Relaxed structures from a DFT study of the reaction O-Sn(NMe2)3* + H2O → O-Sn(NMe2)2(OH)* + HNMe2 (co-reactant's ligand exchange; following O-H* + Sn(NMe2)4 → O-Sn(NMe2)3* + HNMe2; the grafted Sn is bonded to one O of the surface) on α-cristobalite SiO2(101) with 4.9 single silanols per nm²

They can include metastable forms and reference structures, such as a clean host or a free molecule. Learned potentials proposed many of the starting structures, and made any amorphous part.

A slab (C6H33N3O64Si32Sn), relaxed in r2SCAN+rVV10 with the first 40 atoms held:
139
Lattice="12.8567 0 0 -2.0524 12.6918 0 0 0 25" pbc="T T F"
H 7.08 2.814 6
H 3.353 5.987 6
H -0.375 9.16 6
H 8.755 12.333 6
H 1.73 0.184 6.474
H 10.859 3.357 6.474
H 7.132 6.53 6.474
H 3.405 9.703 6.474
O 5.86 1.102 7.332
O 2.133 4.275 7.332
O 11.262 7.448 7.332
O 7.535 10.621 7.332
Si 6.589 2.542 7.355
Si 2.862 5.715 7.355
Si -0.866 8.888 7.355
Si 8.264 12.061 7.355
Si 2.254 0.295 7.843
O 9.267 0.518 7.774
Si 11.383 3.467 7.843
O 5.539 3.691 7.774
Si 7.656 6.64 7.843
O 1.812 6.864 7.774
Si 3.929 9.813 7.843
O 10.941 10.037 7.774
O 0 2.816 7.898
O 9.129 5.989 7.898
O 5.402 9.162 7.898
O 1.675 12.335 7.898
Si 5.232 0.017 8.345
O 2.383 1.84 8.29
Si 1.505 3.19 8.345
O 11.512 5.013 8.29
Si 10.634 6.363 8.345
O 7.785 8.186 8.29
Si 6.907 9.536 8.345
O 4.058 11.358 8.29
O 7.806 2.577 8.414
O 4.078 5.75 8.414
O 0.351 8.923 8.414
O 9.481 12.096 8.414
Si 10.776 11.238 8.845
Si 9.109 1.721 8.852
O 10.407 2.68 8.863
Si 5.376 4.889 8.853
O 6.679 5.845 8.865
Si 1.652 8.066 8.855
O 2.954 9.02 8.864
O -0.775 12.189 8.866
O 5.241 0.646 9.837
O 1.52 3.849 9.811
O 10.671 7.005 9.824
O 6.922 10.172 9.827
O 5.182 4.29 10.342
O 10.526 10.657 10.33
O 8.953 1.153 10.356
O 1.475 7.509 10.365
O 0.12 2.147 11.241
O 9.209 5.33 11.215
O 1.745 11.663 11.227
Si 4.592 0.384 11.295
Si 0.874 3.583 11.257
Si 9.993 6.746 11.257
O 5.478 8.507 11.251
Si 6.259 9.928 11.274
O -0.166 4.772 11.605
O 8.967 7.944 11.593
O 5.249 11.132 11.621
O 3.582 1.59 11.674
Si 11.049 10.838 11.847
Si 9.422 1.365 11.893
Si 5.664 4.5 11.874
Si 1.934 7.712 11.907
O -0.345 10.184 11.997
O 7.145 3.904 12.114
O 10.897 0.769 12.169
O 5.776 6.07 12.221
O 3.405 7.107 12.178
O -1.662 12.396 12.249
O 9.534 2.933 12.275
O 2.021 9.267 12.334
O 5.754 0.369 12.422
Si 12.457 1.108 12.381
O 2.053 3.637 12.351
Si 8.684 4.299 12.357
O 11.143 6.758 12.398
Si 4.966 7.455 12.377
O 7.431 9.932 12.39
Si 1.166 10.645 12.353
Si -0.386 5.899 12.746
Si 8.746 9.066 12.74
O 8.358 0.593 12.824
Si 3.339 2.748 12.787
O 0.879 6.904 12.84
O 10.017 10.062 12.828
Si 5.06 12.25 12.785
O 4.64 3.717 12.852
O -0.114 1.773 13.844
O 8.889 5.014 13.815
O 1.261 11.398 13.76
O 5.224 8.08 13.856
H 0.825 1.832 14.09
H 6.143 8.258 14.096
O 2.885 2.156 14.215
H 9.792 4.972 14.16
O -0.717 5.183 14.174
H 8.678 7.402 14.23
O 8.429 8.332 14.162
H -0.356 4.3 14.31
O 4.978 11.603 14.258
H 4.341 10.899 14.516
H 3.391 1.502 14.792
H -1.311 11.55 14.92
H 1.977 8.579 14.961
H -1.301 9.781 15.04
H 6.015 0.651 15.44
H 3.588 8.053 15.44
C -1.291 10.714 15.622
C 2.744 8.68 15.733
Sn 1.61 11.358 15.684
N 3.197 10.075 15.829
H 5.387 2.217 15.984
N 4.004 0.645 16.093
C 5.381 1.138 16.18
H 10.637 10.749 16.204
N -0.152 10.824 16.525
H 2.336 8.305 16.681
H 5.027 9.615 16.721
C 4.153 10.244 16.922
H 3.129 2.301 17.029
H 4.496 11.277 16.974
H 2.155 0.82 17.096
H -0.135 8.749 17.061
H 5.816 0.977 17.175
C 3.169 1.214 17.156
C -0.128 9.754 17.509
H 3.749 9.947 17.901
H 3.565 1.003 18.158
H -1.012 9.831 18.153
H 0.753 9.833 18.152

A slab (C6H33N3O64Si32Sn), relaxed in r2SCAN+rVV10 with the first 40 atoms held:
139
Lattice="12.8567 0 0 -2.0524 12.6918 0 0 0 25" pbc="T T F"
H 7.08 2.814 6
H 3.353 5.987 6
H -0.375 9.16 6
H 8.755 12.333 6
H 1.73 0.184 6.474
H 10.859 3.357 6.474
H 7.132 6.53 6.474
H 3.405 9.703 6.474
O 5.86 1.102 7.332
O 2.133 4.275 7.332
O 11.262 7.448 7.332
O 7.535 10.621 7.332
Si 6.589 2.542 7.355
Si 2.862 5.715 7.355
Si -0.866 8.888 7.355
Si 8.264 12.061 7.355
Si 2.254 0.295 7.843
O 9.267 0.518 7.774
Si 11.383 3.467 7.843
O 5.539 3.691 7.774
Si 7.656 6.64 7.843
O 1.812 6.864 7.774
Si 3.929 9.813 7.843
O 10.941 10.037 7.774
O 0 2.816 7.898
O 9.129 5.989 7.898
O 5.402 9.162 7.898
O 1.675 12.335 7.898
Si 5.232 0.017 8.345
O 2.383 1.84 8.29
Si 1.505 3.19 8.345
O 11.512 5.013 8.29
Si 10.634 6.363 8.345
O 7.785 8.186 8.29
Si 6.907 9.536 8.345
O 4.058 11.358 8.29
O 7.806 2.577 8.414
O 4.078 5.75 8.414
O 0.351 8.923 8.414
O 9.481 12.096 8.414
Si 10.776 11.238 8.847
Si 9.108 1.721 8.852
O 10.407 2.679 8.863
Si 5.376 4.888 8.856
O 6.679 5.845 8.865
Si 1.652 8.066 8.855
O 2.954 9.019 8.864
O -0.775 12.189 8.866
O 5.237 0.656 9.834
O 1.523 3.861 9.803
O 10.673 7.002 9.824
O 6.929 10.166 9.829
O 5.182 4.29 10.348
O 10.53 10.662 10.335
O 8.947 1.152 10.354
O 1.471 7.506 10.363
O 0.131 2.141 11.214
Si 0.877 3.58 11.244
O 9.207 5.329 11.215
O 1.767 11.645 11.199
Si 4.6 0.373 11.295
Si 9.999 6.742 11.259
O 5.503 8.487 11.254
Si 6.276 9.912 11.279
O -0.17 4.76 11.6
O 8.983 7.946 11.6
O 5.26 11.11 11.629
O 3.581 1.559 11.71
Si 9.423 1.361 11.889
Si 5.662 4.487 11.883
Si 1.935 7.701 11.904
Si 11.058 10.845 11.851
O -0.334 10.195 11.997
O 7.146 3.896 12.119
O 10.902 0.77 12.15
O 5.771 6.054 12.244
O 3.409 7.1 12.163
O 9.533 2.929 12.274
O 2.062 3.636 12.33
O 2.022 9.255 12.334
Si 1.184 10.644 12.339
O -1.658 12.404 12.253
O 5.772 0.352 12.412
Si 12.46 1.116 12.364
Si 8.685 4.297 12.357
O 11.151 6.748 12.398
Si 4.968 7.445 12.381
O 7.449 9.927 12.394
Si -0.382 5.885 12.745
O 8.37 0.578 12.823
Si 3.328 2.739 12.798
O 0.885 6.887 12.838
Si 8.766 9.066 12.751
O 10.037 10.064 12.841
Si 5.075 12.231 12.788
O 4.641 3.693 12.859
O 1.308 11.42 13.729
O -0.123 1.814 13.814
O 8.897 5.014 13.813
O 5.209 8.08 13.858
H 0.818 1.88 14.061
H 6.125 8.267 14.105
O 2.825 2.186 14.228
H 9.8 4.969 14.156
O -0.709 5.159 14.17
H 8.694 7.4 14.239
O 8.453 8.332 14.173
H -0.386 4.256 14.277
O 4.99 11.595 14.265
H 4.33 10.921 14.535
H 5.71 0.943 14.862
H 3.287 1.552 14.863
H -1.603 11.626 14.911
H 2.038 8.563 14.955
H -0.917 9.27 15.43
H 3.64 8.118 15.532
Sn 1.567 11.415 15.672
C 5.347 1.247 15.841
C 2.752 8.707 15.768
H 1.07 0.248 15.925
H 5.274 2.34 15.852
N 3.132 10.12 15.875
C -1.302 11.896 15.932
N 4.013 0.694 16.089
C -0.683 9.632 16.444
N -0.257 11.03 16.478
H 6.085 0.949 16.596
H 10.664 11.826 16.568
H 2.31 8.318 16.696
H 4.956 9.764 16.83
H 0.079 8.985 16.878
H 11.263 9.525 17.044
C 4.039 10.338 17.002
H 4.319 11.39 17.067
H 3.331 2.244 17.326
C 3.487 1.161 17.375
H 2.534 0.684 17.602
H 3.618 10.018 17.965
H 4.179 0.958 18.202

A slab (C6H33N3O64Si32Sn), relaxed in r2SCAN+rVV10 with the first 40 atoms held:
139
Lattice="12.8567 0 0 -2.0524 12.6918 0 0 0 25" pbc="T T F"
H 7.08 2.814 6
H 3.353 5.987 6
H -0.375 9.16 6
H 8.755 12.333 6
H 1.73 0.184 6.474
H 10.859 3.357 6.474
H 7.132 6.53 6.474
H 3.405 9.703 6.474
O 5.86 1.102 7.332
O 2.133 4.275 7.332
O 11.262 7.448 7.332
O 7.535 10.621 7.332
Si 6.589 2.542 7.355
Si 2.862 5.715 7.355
Si -0.866 8.888 7.355
Si 8.264 12.061 7.355
Si 2.254 0.294 7.843
O 9.266 0.518 7.774
Si 11.383 3.467 7.843
O 5.539 3.691 7.774
Si 7.656 6.64 7.843
O 1.812 6.864 7.774
Si 3.929 9.813 7.843
O 10.942 10.037 7.774
O 0 2.816 7.898
O 9.129 5.989 7.898
O 5.402 9.162 7.898
O 1.675 12.335 7.898
Si 5.232 0.017 8.345
O 2.383 1.84 8.29
Si 1.505 3.19 8.345
O 11.512 5.013 8.29
Si 10.634 6.363 8.345
O 7.785 8.186 8.29
Si 6.907 9.536 8.345
O 4.058 11.358 8.29
O 7.806 2.577 8.414
O 4.078 5.75 8.414
O 0.351 8.923 8.414
O 9.48 12.096 8.414
Si 9.108 1.72 8.849
Si 5.38 4.892 8.846
Si 10.773 11.237 8.847
O 10.407 2.679 8.863
O 6.679 5.851 8.864
Si 1.651 8.067 8.858
O 2.955 9.02 8.863
O -0.776 12.187 8.867
O 5.239 0.649 9.831
O 1.543 3.817 9.832
O 10.668 7.009 9.822
O 6.916 10.173 9.828
O 8.944 1.145 10.349
O 5.21 4.285 10.331
O 10.502 10.655 10.327
O 1.478 7.507 10.367
O 0.107 2.136 11.246
O 9.203 5.349 11.224
Si 4.597 0.407 11.294
Si 0.887 3.555 11.278
Si 10.001 6.758 11.261
O 5.477 8.556 11.309
Si 6.278 9.962 11.292
O 1.779 11.675 11.277
O -0.137 4.761 11.61
O 8.983 7.957 11.611
O 5.29 11.185 11.64
O 3.589 1.619 11.651
Si 11.073 10.823 11.831
Si 9.44 1.374 11.872
Si 5.693 4.527 11.854
Si 1.948 7.706 11.907
O -0.318 10.171 11.9
O 10.898 0.74 12.137
O 7.16 3.907 12.136
O 9.57 2.944 12.231
O 5.817 6.099 12.178
O 3.42 7.089 12.156
O -1.64 12.382 12.229
O 2.045 9.259 12.334
O 5.781 0.457 12.398
Si 12.457 1.075 12.369
O 2.027 3.566 12.426
Si 8.706 4.3 12.357
O 11.16 6.75 12.391
Si 4.971 7.458 12.391
O 7.469 9.974 12.388
Si 1.168 10.626 12.364
Si -0.369 5.894 12.743
Si 8.769 9.089 12.75
O 8.372 0.647 12.837
Si 3.381 2.753 12.794
O 4.638 3.778 12.818
O 0.897 6.892 12.841
O 10.064 10.051 12.841
Si 5.064 12.311 12.781
O -0.155 1.724 13.848
O 8.928 4.969 13.833
O 1.135 11.324 13.802
O 5.197 8.012 13.903
H 9.845 4.956 14.144
H 6.112 8.208 14.148
H 0.747 1.644 14.185
O -0.72 5.178 14.169
O 8.411 8.372 14.173
O 4.873 11.634 14.221
O 3.131 2.127 14.263
H -0.323 4.314 14.325
H 8.732 7.471 14.295
H 6.701 2.003 14.365
H 1.706 11.044 14.59
H 3.883 1.682 14.728
H 5.761 3.276 15.131
C 6.287 2.335 15.317
H 3.687 9.207 15.256
H 2.057 8.74 15.74
N 5.325 1.353 15.845
Sn 4.017 12.127 15.915
H 7.112 2.541 16.011
C 2.91 9.376 16.002
N 2.477 10.776 15.986
H 7.068 10.869 16.315
H 5.716 9.789 16.686
H 0.594 10.316 16.761
H 0.997 12.027 16.806
H 4.171 2.756 16.885
C 1.406 11.026 16.95
H 3.278 9.058 16.987
H 9.016 0.553 17.122
C 4.749 1.85 17.099
C 6.291 10.639 17.057
N 5.416 11.774 17.342
H 4.071 1.118 17.538
C 8.228 0.23 17.819
H 5.509 2.111 17.848
H 7.569 1.079 18.009
H 6.788 10.328 17.983
H 1.724 10.907 17.994
H 6.662 12.665 18.768

A slab (C6H33N3O64Si32Sn), relaxed in r2SCAN+rVV10 with the first 40 atoms held:
139
Lattice="12.8567 0 0 -2.0524 12.6918 0 0 0 25" pbc="T T F"
H 7.08 2.814 6
H 3.353 5.987 6
H -0.375 9.16 6
H 8.755 12.333 6
H 1.73 0.184 6.474
H 10.859 3.357 6.474
H 7.132 6.53 6.474
H 3.405 9.703 6.474
O 5.86 1.102 7.332
O 2.133 4.275 7.332
O 11.262 7.448 7.332
O 7.535 10.621 7.332
Si 6.589 2.542 7.355
Si 2.862 5.715 7.355
Si -0.866 8.888 7.355
Si 8.264 12.061 7.355
Si 2.254 0.295 7.843
O 9.267 0.518 7.774
Si 11.383 3.467 7.843
O 5.539 3.691 7.774
Si 7.656 6.64 7.843
O 1.812 6.864 7.774
Si 3.929 9.813 7.843
O 10.941 10.037 7.774
O 0 2.816 7.898
O 9.129 5.989 7.898
O 5.402 9.162 7.898
O 1.675 12.335 7.898
Si 5.232 0.017 8.345
O 2.383 1.84 8.29
Si 1.505 3.19 8.345
O 11.512 5.013 8.29
Si 10.634 6.363 8.345
O 7.785 8.186 8.29
Si 6.907 9.536 8.345
O 4.058 11.358 8.29
O 7.806 2.577 8.414
O 4.078 5.75 8.414
O 0.351 8.923 8.414
O 9.481 12.096 8.414
Si 10.775 11.238 8.847
Si 9.109 1.72 8.852
O 10.407 2.68 8.863
Si 5.376 4.889 8.853
O 6.679 5.846 8.865
Si 1.652 8.066 8.855
O 2.955 9.02 8.863
O -0.775 12.188 8.866
O 5.243 0.65 9.835
O 1.521 3.849 9.81
O 10.671 7.004 9.824
O 6.924 10.171 9.827
O 5.183 4.293 10.344
O 10.522 10.66 10.333
O 8.953 1.15 10.356
O 1.475 7.509 10.365
O 0.122 2.143 11.238
O 9.207 5.332 11.216
O 1.755 11.658 11.216
Si 4.595 0.383 11.292
Si 0.874 3.58 11.254
Si 9.996 6.746 11.259
O 5.487 8.505 11.258
Si 6.267 9.926 11.276
O -0.167 4.767 11.602
O 8.973 7.946 11.598
O 5.253 11.129 11.622
O 3.582 1.585 11.676
Si 11.052 10.837 11.848
Si 9.424 1.365 11.892
Si 5.665 4.5 11.877
Si 1.934 7.708 11.907
O -0.339 10.187 11.984
O 7.146 3.903 12.116
O 10.898 0.768 12.169
O 5.776 6.069 12.231
O 3.407 7.106 12.172
O 9.535 2.933 12.271
O 2.054 3.635 12.348
O 2.023 9.264 12.333
Si 1.172 10.644 12.343
O -1.661 12.395 12.254
O 5.758 0.369 12.419
Si 12.459 1.107 12.38
Si 8.685 4.299 12.358
O 11.146 6.754 12.397
Si 4.966 7.455 12.383
O 7.442 9.939 12.389
Si -0.384 5.893 12.745
Si 8.753 9.069 12.745
O 8.359 0.593 12.824
Si 3.338 2.746 12.786
O 0.882 6.895 12.838
O 10.029 10.058 12.837
Si 5.064 12.249 12.782
O 4.64 3.714 12.851
O 1.266 11.411 13.743
O -0.113 1.779 13.841
O 8.893 5.009 13.817
O 5.214 8.083 13.863
H 0.826 1.833 14.089
H 6.134 8.254 14.108
O 2.884 2.157 14.216
H 9.799 4.972 14.156
O -0.716 5.169 14.17
H 8.685 7.411 14.242
O 8.424 8.336 14.166
H -0.367 4.28 14.293
O 4.975 11.601 14.256
H 4.363 10.872 14.496
H 3.41 1.519 14.795
H 1.99 8.549 14.946
H -1.216 11.587 14.856
H 6.06 0.724 15.375
H 3.562 8.012 15.537
Sn 1.65 11.376 15.653
C 2.714 8.664 15.754
N 3.191 10.051 15.823
H 10.743 10.476 15.89
C -1.34 11.253 15.887
H 5.421 2.267 15.97
N 4.066 0.672 16.067
C 5.436 1.184 16.139
N -0.094 10.713 16.404
H -1.718 12.102 16.478
H 2.241 8.332 16.689
H 5.012 9.592 16.735
C 4.142 10.231 16.919
H 4.494 11.263 16.953
H 2.23 0.806 17.103
H 5.896 1.005 17.12
H 3.194 2.286 17.08
C 3.247 1.196 17.164
C -0.171 10.325 17.797
H -0.927 9.539 17.924
H 3.731 9.957 17.901
H 0.784 9.917 18.14
H 3.658 0.952 18.153
H -0.447 11.155 18.467

A slab (C6H35N3O65Si32Sn), relaxed in r2SCAN+rVV10 with the first 40 atoms held:
142
Lattice="12.8567 0 0 -2.0524 12.6918 0 0 0 25" pbc="T T F"
H 7.08 2.814 6
H 3.353 5.987 6
H -0.375 9.16 6
H 8.755 12.333 6
H 1.73 0.184 6.474
H 10.859 3.357 6.474
H 7.132 6.53 6.474
H 3.405 9.703 6.474
O 5.86 1.102 7.332
O 2.133 4.275 7.332
O 11.262 7.448 7.332
O 7.535 10.621 7.332
Si 6.589 2.542 7.355
Si 2.862 5.715 7.355
Si -0.866 8.888 7.355
Si 8.264 12.061 7.355
Si 2.254 0.295 7.843
O 9.267 0.518 7.774
Si 11.383 3.467 7.843
O 5.539 3.691 7.774
Si 7.656 6.64 7.843
O 1.812 6.864 7.774
Si 3.929 9.813 7.843
O 10.941 10.037 7.774
O 0 2.816 7.898
O 9.129 5.989 7.898
O 5.402 9.162 7.898
O 1.675 12.335 7.898
Si 5.232 0.017 8.345
O 2.383 1.84 8.29
Si 1.505 3.19 8.345
O 11.512 5.013 8.29
Si 10.634 6.363 8.345
O 7.785 8.186 8.29
Si 6.907 9.536 8.345
O 4.058 11.358 8.29
O 7.806 2.577 8.414
O 4.078 5.75 8.414
O 0.351 8.923 8.414
O 9.481 12.096 8.414
Si 1.653 8.067 8.849
Si 10.776 11.239 8.838
Si 9.107 1.72 8.856
O 10.408 2.678 8.864
Si 5.374 4.889 8.852
O 6.681 5.842 8.867
O 2.955 9.021 8.864
O -0.775 12.19 8.866
O 5.265 0.66 9.829
O 1.486 3.85 9.818
O 10.679 6.993 9.824
O 6.958 10.14 9.846
O 5.146 4.305 10.342
O 10.526 10.637 10.31
O 8.947 1.154 10.362
O 1.481 7.497 10.353
O 5.564 8.416 11.245
O 1.803 11.63 11.172
Si 4.638 0.353 11.286
O 0.161 2.136 11.288
Si 0.91 3.571 11.296
O 9.265 5.296 11.254
Si 10.035 6.72 11.269
Si 6.33 9.844 11.301
O 9.004 7.91 11.614
O 3.616 1.528 11.706
O -0.127 4.736 11.738
O 5.3 11.028 11.668
Si 11.103 10.812 11.803
Si 9.446 1.32 11.897
Si 5.696 4.445 11.857
Si 1.994 7.701 11.874
O -0.29 10.143 11.901
O 7.179 3.824 11.97
O 10.927 0.713 12.114
O 3.453 7.055 12.104
O -1.603 12.368 12.206
O 9.546 2.877 12.332
O 2.137 3.617 12.334
Si 8.691 4.242 12.35
O 5.825 6 12.286
O 2.103 9.257 12.292
Si 1.211 10.612 12.285
O 5.812 0.309 12.398
Si 12.481 1.058 12.379
O 11.206 6.755 12.38
Si 5.006 7.389 12.369
O 7.47 9.811 12.455
O 8.409 0.507 12.832
Si 3.388 2.704 12.801
Si -0.318 5.941 12.798
O 0.948 6.938 12.844
Si 8.846 9.024 12.785
O 10.097 10.049 12.81
Si 5.101 12.18 12.792
O 4.713 3.642 12.858
O 1.257 11.373 13.692
O 8.859 4.873 13.841
O 5.175 8.046 13.85
O -0.163 1.645 13.88
H 8.585 5.787 13.987
H 0.751 1.857 14.125
H 6.067 8.279 14.13
O 2.922 2.142 14.237
O 8.703 8.302 14.229
O -0.502 5.442 14.34
O 4.964 11.548 14.277
H 11.675 4.776 14.489
H 4.347 10.812 14.451
H 9.554 8.205 14.725
H -1.346 11.652 14.739
H 3.375 1.438 14.782
H 1.821 8.422 14.867
H 11.59 7.222 15.188
H 3.406 7.874 15.405
H 5.937 0.472 15.546
O 11.105 8.011 15.471
H -1.106 8.745 15.49
Sn 1.487 11.22 15.619
C 2.556 8.506 15.67
H 10.464 10.642 15.739
N 3.018 9.893 15.804
C -1.499 11.277 15.751
N 3.901 0.488 16.119
H 5.321 2.026 16.133
N -0.342 10.49 16.193
C 5.285 0.941 16.283
H -1.712 12.131 16.408
H 2.104 8.118 16.594
H 4.829 9.399 16.711
C 3.96 10.034 16.912
H 2.007 0.711 17.025
H 4.314 11.062 16.986
H 3.049 2.13 17.097
C 3.038 1.038 17.166
H 5.677 0.729 17.287
C -0.453 10.122 17.604
H -1.333 9.486 17.745
H 0.423 9.548 17.918
H 3.543 9.726 17.881
H 3.362 0.759 18.177
H -0.558 10.992 18.269

A slab (C6H35N3O65Si32Sn), relaxed in r2SCAN+rVV10 with the first 40 atoms held:
142
Lattice="12.8567 0 0 -2.0524 12.6918 0 0 0 25" pbc="T T F"
H 7.08 2.814 6
H 3.353 5.987 6
H -0.375 9.16 6
H 8.755 12.333 6
H 1.73 0.184 6.474
H 10.859 3.357 6.474
H 7.132 6.53 6.474
H 3.405 9.703 6.474
O 5.86 1.102 7.332
O 2.133 4.275 7.332
O 11.262 7.448 7.332
O 7.535 10.621 7.332
Si 6.589 2.542 7.355
Si 2.862 5.715 7.355
Si -0.866 8.888 7.355
Si 8.264 12.061 7.355
Si 2.254 0.295 7.843
O 9.267 0.518 7.774
Si 11.383 3.467 7.843
O 5.539 3.691 7.774
Si 7.656 6.64 7.843
O 1.812 6.864 7.774
Si 3.929 9.813 7.843
O 10.941 10.037 7.774
O 0 2.816 7.898
O 9.129 5.989 7.898
O 5.402 9.162 7.898
O 1.675 12.335 7.898
Si 5.232 0.017 8.345
O 2.383 1.84 8.29
Si 1.505 3.19 8.345
O 11.512 5.013 8.29
Si 10.634 6.363 8.345
O 7.785 8.186 8.29
Si 6.907 9.536 8.345
O 4.058 11.358 8.29
O 7.806 2.577 8.414
O 4.078 5.75 8.414
O 0.351 8.923 8.414
O 9.481 12.096 8.414
Si 9.113 1.724 8.847
Si 1.648 8.066 8.849
Si 10.778 11.239 8.847
O 10.406 2.686 8.861
Si 5.373 4.885 8.864
O 6.676 5.846 8.864
O 2.956 9.015 8.867
O -0.772 12.187 8.866
O 5.24 0.638 9.838
O 1.536 3.896 9.781
O 10.676 7.002 9.825
O 6.912 10.14 9.845
O 1.417 7.509 10.349
O 10.545 10.668 10.341
O 8.99 1.151 10.352
O 5.178 4.296 10.359
O 0.188 2.146 11.167
Si 0.911 3.601 11.227
O 9.133 5.385 11.206
Si 4.607 0.415 11.312
Si 9.987 6.759 11.255
Si 6.295 9.926 11.318
O 1.829 11.651 11.306
O 5.499 8.513 11.364
O -0.18 4.751 11.568
O 9.012 7.997 11.593
O 3.575 1.592 11.668
O 5.311 11.154 11.673
Si 9.486 1.422 11.871
Si 5.627 4.457 11.912
Si 1.901 7.667 11.881
Si 11.086 10.865 11.85
O -0.306 10.21 12.001
O 7.127 3.887 12.134
O 3.374 7.038 12.064
O 10.96 0.847 12.18
O 9.562 2.998 12.217
O 2.088 3.69 12.305
Si 8.657 4.326 12.342
O 5.751 6.036 12.276
O 2.038 9.21 12.348
O -1.628 12.422 12.251
O 5.813 0.445 12.405
Si 12.535 1.164 12.357
O 11.127 6.714 12.406
Si 4.907 7.4 12.383
O 7.479 9.952 12.421
Si 1.217 10.61 12.383
Si -0.398 5.85 12.731
O 8.424 0.661 12.815
O 0.86 6.868 12.833
Si 8.802 9.092 12.766
Si 5.118 12.335 12.763
Si 3.28 2.702 12.853
O 4.622 3.663 12.888
O 10.069 10.097 12.857
O 0.025 1.886 13.776
O 8.884 5.018 13.811
O 1.299 11.28 13.835
O 4.966 7.981 13.914
H 1.004 1.976 13.96
H 9.796 4.974 14.131
O -0.706 5.101 14.148
O 2.78 2.057 14.2
H -0.375 4.196 14.223
H 8.727 7.396 14.213
O 8.524 8.339 14.184
O 4.991 11.658 14.234
H 5.844 8.171 14.267
H -1.082 11.826 14.655
H 4.177 10.358 14.757
H 3.447 8.994 14.854
H 4.42 12.133 14.938
H 2.476 0.898 15.234
H 4.655 1.58 15.245
H -0.212 9.196 15.229
O 3.487 9.862 15.282
H 0.17 0.269 15.746
H 6.373 1.682 15.669
H 1.141 8.142 15.686
Sn 1.806 11.339 15.707
C -1.092 12.213 15.67
N 2.27 0.144 15.965
C 5.398 1.299 15.994
C 0.37 8.824 16.076
N 3.433 12.534 16.145
H -1.271 11.403 16.377
H -0.301 8.229 16.706
H 5.15 1.797 16.939
N 0.907 9.931 16.868
H 5.229 12.583 17.225
C 2.253 0.756 17.302
C 4.224 12.158 17.32
H 1.466 1.512 17.356
H 4.324 11.075 17.384
H 3.208 1.235 17.507
H 2.546 8.81 17.694
C 1.692 9.438 17.992
H 0.005 12.679 18.053
H 3.788 12.535 18.255
H 1.047 8.832 18.638
H 2.072 10.27 18.591

A slab (C6H35N3O65Si32Sn), relaxed in r2SCAN+rVV10 with the first 40 atoms held:
142
Lattice="12.8567 0 0 -2.0524 12.6918 0 0 0 25" pbc="T T F"
H 7.08 2.814 6
H 3.353 5.987 6
H -0.375 9.16 6
H 8.755 12.333 6
H 1.73 0.184 6.474
H 10.859 3.357 6.474
H 7.132 6.53 6.474
H 3.405 9.703 6.474
O 5.86 1.102 7.332
O 2.133 4.275 7.332
O 11.262 7.448 7.332
O 7.535 10.621 7.332
Si 6.589 2.542 7.355
Si 2.862 5.715 7.355
Si -0.866 8.888 7.355
Si 8.264 12.061 7.355
Si 2.254 0.295 7.843
O 9.267 0.518 7.774
Si 11.383 3.467 7.843
O 5.539 3.691 7.774
Si 7.656 6.64 7.843
O 1.812 6.864 7.774
Si 3.929 9.813 7.843
O 10.941 10.037 7.774
O 0 2.816 7.898
O 9.129 5.989 7.898
O 5.402 9.162 7.898
O 1.675 12.335 7.898
Si 5.232 0.017 8.345
O 2.383 1.84 8.29
Si 1.505 3.19 8.345
O 11.512 5.013 8.29
Si 10.634 6.363 8.345
O 7.785 8.186 8.29
Si 6.907 9.536 8.345
O 4.058 11.358 8.29
O 7.806 2.577 8.414
O 4.078 5.75 8.414
O 0.351 8.923 8.414
O 9.481 12.096 8.414
Si 1.654 8.067 8.849
Si 10.776 11.239 8.836
Si 9.106 1.717 8.851
O 10.406 2.677 8.864
Si 5.378 4.889 8.854
O 6.68 5.846 8.866
O 2.955 9.023 8.864
O -0.775 12.19 8.866
O 5.266 0.663 9.827
O 1.48 3.844 9.823
O 10.64 7.008 9.823
O 6.952 10.167 9.829
O 8.942 1.107 10.338
O 5.19 4.295 10.347
O 10.54 10.63 10.309
O 1.491 7.5 10.355
O 5.598 8.437 11.249
O 1.815 11.64 11.187
Si 4.646 0.368 11.289
O 0.173 2.136 11.314
Si 0.919 3.572 11.31
O 9.334 5.297 11.316
Si 10.048 6.745 11.296
Si 6.329 9.88 11.285
O 5.276 11.044 11.65
O 3.624 1.543 11.706
O 9.003 7.909 11.694
O -0.118 4.731 11.763
Si -1.726 10.811 11.795
Si 9.471 1.282 11.86
Si 5.738 4.455 11.865
Si 2.02 7.702 11.872
O -0.267 10.131 11.909
O 7.222 3.847 12.023
O 10.945 0.652 12.065
O 3.488 7.076 12.092
O 9.604 2.844 12.238
O -1.568 12.364 12.192
O 2.154 3.626 12.341
O 5.852 6.014 12.266
O 11.276 6.842 12.348
O 2.125 9.259 12.295
Si 1.233 10.611 12.295
O 5.823 0.339 12.398
Si 12.483 1.035 12.374
Si 8.754 4.208 12.374
Si 5.041 7.401 12.367
O 7.498 9.912 12.405
O 8.427 0.505 12.82
Si 3.413 2.721 12.802
Si -0.3 5.948 12.805
O 0.991 6.923 12.845
Si 8.826 9.087 12.795
O 10.139 10.038 12.814
Si 5.106 12.195 12.779
O 4.739 3.655 12.853
O 1.271 11.361 13.708
O 5.224 8.051 13.85
O -0.216 1.581 13.893
O 8.873 4.789 13.886
H -1.33 8.299 14.019
H 0.664 1.885 14.155
O 2.968 2.16 14.247
H 6.128 8.123 14.181
H 9.76 4.785 14.264
O -0.616 5.38 14.295
O 8.583 8.507 14.29
O 4.964 11.553 14.261
H 4.405 10.769 14.395
H -1.265 11.757 14.75
H 3.429 1.452 14.768
H 9.384 8.235 14.764
H -0.782 6.116 14.905
H 1.758 8.393 14.896
O 11.499 8.147 14.974
H 3.365 7.822 15.339
H -0.889 8.933 15.351
H 6.002 0.432 15.59
Sn 1.534 11.207 15.632
C 2.534 8.455 15.66
H 10.498 10.72 15.666
C -1.456 11.338 15.738
N 3.016 9.832 15.805
N 3.96 0.467 16.137
H 5.394 1.991 16.17
N -0.325 10.511 16.176
C 5.346 0.907 16.319
H -1.674 12.163 16.428
H 2.128 8.048 16.597
H 4.861 9.315 16.625
C 4.002 9.948 16.874
H 2.058 0.708 17.023
H 4.362 10.974 16.956
H 3.112 2.118 17.101
C 3.091 1.025 17.173
H 5.723 0.691 17.328
C -0.478 10.084 17.564
H -1.375 9.46 17.658
H 0.378 9.481 17.876
H 3.623 9.621 17.853
H 3.403 0.747 18.189
H -0.589 10.924 18.265
